Relaxed structures: Pnnm OsP2(101) on Pm-3m CsCl(110)

2 cells of OsP2(101) on 3 of CsCl(110), with [010] along [1-10]; the film is strained by +4.5% and −1.8% in the plane and +0.2% along its normal. The learned potential PET-MAD placed the film on the substrate, for up to three pairs of terminations. DFT then relaxed up to 6 Å on each side of the interface, with the rest of the substrate held and the rest of the film rigid, and the same atoms of each slab alone.

The interface (21 Cl, 21 Cs, 36 Os and 72 P atoms), relaxed in r2SCAN+rVV10:
150
Lattice="0 5.7877 0 -12.2774 0 0 0 0 56" pbc="T T F"
Cs -12.274 -0.001 7.267
Cs -8.181 -0.001 7.267
Cs -4.089 -0.001 7.267
Cl -10.231 2.89 7.287
Cl -6.138 2.89 7.287
Cl -2.046 2.89 7.287
Cl -10.234 0.001 10.133
Cl -6.141 0.001 10.133
Cl -2.049 0.001 10.133
Cs -12.27 2.9 10.155
Cs -8.177 2.9 10.155
Cs -4.085 2.9 10.155
Cs -8.185 0 13.066
Cs -4.093 0 13.066
Cs 0 0 13.066
Cl -10.231 2.894 13.066
Cl -6.139 2.894 13.066
Cl -2.046 2.894 13.066
Cl -10.231 0 15.96
Cl -6.139 0 15.96
Cl -2.046 0 15.96
Cs -8.185 2.894 15.96
Cs -4.093 2.894 15.96
Cs 0 2.894 15.96
Cs -8.185 0 18.853
Cs -4.093 0 18.853
Cs 0 0 18.853
Cl -10.231 2.894 18.853
Cl -6.139 2.894 18.853
Cl -2.046 2.894 18.853
Cl -2.036 0.006 21.672
Cs -0.03 2.894 21.704
Cl -6.167 5.781 21.723
Cs -8.149 2.875 21.779
Cs -4.114 2.905 21.751
Cl -10.225 5.774 21.885
Cl -2.001 2.902 24.465
Cs -4.078 0.049 24.59
Cs -0.111 0.018 24.62
Cl -6.186 2.862 24.551
Cs -8.131 5.727 24.807
Cl -10.188 2.602 25.613
P -1.557 3.636 27.884
P -4.657 5.05 27.921
P -10.797 5.073 27.903
P -7.676 3.636 27.966
Os -9.961 2.932 28.16
Os -3.784 2.952 28.26
Os -6.85 5.69 28.301
Os -0.718 5.692 28.283
P -2.983 0.736 28.438
P -12.21 2.133 28.44
P -9.144 0.722 28.463
P -6.049 2.128 28.477
P -9.229 3.602 30.285
P -3.089 3.597 30.318
P -0.019 5.036 30.335
P -6.16 5.027 30.36
Os -5.39 2.847 30.719
Os -11.512 2.858 30.691
Os -8.472 5.777 30.71
Os -2.327 5.776 30.723
P -10.732 0.701 31.108
P -4.594 0.693 31.115
P -1.516 2.142 31.109
P -7.673 2.151 31.104
P -10.733 3.587 32.821
P -4.595 3.587 32.821
P -7.66 5.044 32.819
P -1.521 5.044 32.819
Os -6.891 2.87 33.234
Os -0.753 2.87 33.234
Os -9.957 5.761 33.233
Os -3.819 5.761 33.233
P -12.248 0.696 33.642
P -6.109 0.696 33.642
P -9.18 2.149 33.644
P -3.042 2.149 33.644
P -12.263 3.587 35.367
P -6.125 3.587 35.367
P -9.19 5.044 35.364
P -3.051 5.044 35.364
Os -8.421 2.87 35.779
Os -2.282 2.87 35.779
Os -11.487 5.761 35.779
Os -5.348 5.761 35.779
P -7.638 0.696 36.187
P -1.5 0.696 36.187
P -10.71 2.149 36.19
P -4.571 2.149 36.19
P -7.654 3.587 37.913
P -1.516 3.587 37.913
P -10.719 5.044 37.91
P -4.58 5.044 37.91
Os -9.951 2.87 38.325
Os -3.812 2.87 38.325
Os -6.878 5.761 38.324
Os -0.739 5.761 38.324
P -9.168 0.696 38.733
P -3.03 0.696 38.733
P -12.24 2.149 38.735
P -6.101 2.149 38.735
P -9.184 3.587 40.458
P -3.045 3.587 40.458
P -12.249 5.044 40.456
P -6.11 5.044 40.456
Os -11.48 2.87 40.871
Os -5.342 2.87 40.871
Os -8.408 5.761 40.87
Os -2.269 5.761 40.87
P -10.698 0.696 41.279
P -4.559 0.696 41.279
P -7.631 2.149 41.281
P -1.492 2.149 41.281
P -10.714 3.587 43.004
P -4.575 3.587 43.004
P -7.64 5.044 43.001
P -1.501 5.044 43.001
Os -6.871 2.87 43.416
Os -0.733 2.87 43.416
Os -9.938 5.761 43.415
Os -3.799 5.761 43.415
P -12.228 0.696 43.824
P -6.089 0.696 43.824
P -9.16 2.149 43.827
P -3.022 2.149 43.827
P -12.233 3.588 45.526
P -6.095 3.588 45.526
P -9.162 5.043 45.524
P -3.023 5.043 45.524
Os -8.372 2.879 45.921
Os -2.233 2.879 45.921
Os -11.441 5.754 45.92
Os -5.302 5.754 45.92
P -7.591 0.691 46.326
P -1.452 0.691 46.326
P -10.664 2.156 46.33
P -4.526 2.156 46.33
P -7.669 3.589 48.23
P -1.531 3.589 48.23
P -10.74 5.046 48.234
P -4.601 5.046 48.234
Os -6.885 0.044 48.354
Os -0.746 0.044 48.354
Os -9.954 2.806 48.355
Os -3.816 2.806 48.355
P -9.106 0.723 48.734
P -2.967 0.723 48.734
P -12.176 2.126 48.737
P -6.037 2.126 48.737

The strained slab of Pnnm OsP2(101) alone (36 Os and 72 P atoms), relaxed in r2SCAN+rVV10:
108
Lattice="0 5.7877 0 -12.2774 0 0 0 0 34.56" pbc="T T F"
P -7.676 3.594 6.835
P -1.537 3.594 6.837
P -10.745 5.01 6.834
P -4.606 5.01 6.835
Os -9.893 2.932 7.214
Os -3.754 2.932 7.214
Os -6.824 5.672 7.214
Os -0.684 5.673 7.214
P -9.109 0.706 7.416
P -2.97 0.706 7.415
P -12.178 2.11 7.416
P -6.039 2.109 7.416
P -9.213 3.585 9.273
P -3.074 3.585 9.274
P -6.143 5.018 9.273
P -0.004 5.018 9.273
Os -11.514 2.839 9.666
Os -5.375 2.839 9.666
Os -8.444 5.763 9.666
Os -2.305 5.763 9.666
P -10.713 0.683 10.063
P -4.574 0.683 10.063
P -7.644 2.133 10.063
P -1.506 2.132 10.063
P -10.712 3.573 11.776
P -4.574 3.573 11.776
P -7.638 5.03 11.774
P -1.5 5.03 11.774
Os -6.87 2.855 12.188
Os -0.731 2.855 12.188
Os -9.936 5.747 12.188
Os -3.797 5.747 12.188
P -12.226 0.681 12.596
P -6.088 0.681 12.596
P -9.159 2.135 12.599
P -3.02 2.135 12.599
P -12.242 3.573 14.322
P -6.103 3.573 14.322
P -9.168 5.03 14.319
P -3.03 5.03 14.319
Os -8.4 2.855 14.734
Os -2.261 2.855 14.734
Os -11.466 5.747 14.733
Os -5.327 5.747 14.733
P -7.617 0.681 15.142
P -1.479 0.681 15.142
P -10.689 2.135 15.144
P -4.55 2.135 15.144
P -7.633 3.573 16.867
P -1.494 3.573 16.867
P -10.698 5.03 16.865
P -4.559 5.03 16.865
Os -9.93 2.855 17.28
Os -3.791 2.855 17.28
Os -6.857 5.747 17.279
Os -0.718 5.747 17.279
P -9.147 0.681 17.688
P -3.008 0.681 17.688
P -12.219 2.135 17.69
P -6.08 2.135 17.69
P -9.163 3.573 19.413
P -3.024 3.573 19.413
P -12.228 5.03 19.41
P -6.089 5.03 19.41
Os -11.459 2.855 19.825
Os -5.321 2.855 19.825
Os -8.387 5.747 19.824
Os -2.248 5.747 19.824
P -10.677 0.681 20.233
P -4.538 0.681 20.233
P -7.609 2.135 20.235
P -1.471 2.135 20.235
P -10.693 3.573 21.959
P -4.554 3.573 21.959
P -7.619 5.03 21.956
P -1.48 5.03 21.956
Os -6.85 2.855 22.371
Os -0.712 2.855 22.371
Os -9.916 5.747 22.37
Os -3.778 5.747 22.37
P -12.207 0.681 22.779
P -6.068 0.681 22.779
P -9.139 2.135 22.781
P -3.001 2.135 22.781
P -12.212 3.574 24.481
P -6.074 3.574 24.481
P -9.14 5.029 24.479
P -3.002 5.029 24.479
Os -8.351 2.864 24.875
Os -2.212 2.864 24.875
Os -11.42 5.74 24.875
Os -5.281 5.74 24.875
P -7.57 0.677 25.28
P -1.431 0.677 25.28
P -10.643 2.142 25.284
P -4.504 2.142 25.284
P -7.648 3.574 27.185
P -1.509 3.574 27.185
P -10.719 5.032 27.188
P -4.58 5.032 27.188
Os -6.864 0.03 27.309
Os -0.725 0.03 27.309
Os -9.933 2.792 27.31
Os -3.795 2.792 27.31
P -9.085 0.709 27.689
P -2.946 0.709 27.689
P -12.155 2.111 27.692
P -6.016 2.111 27.692
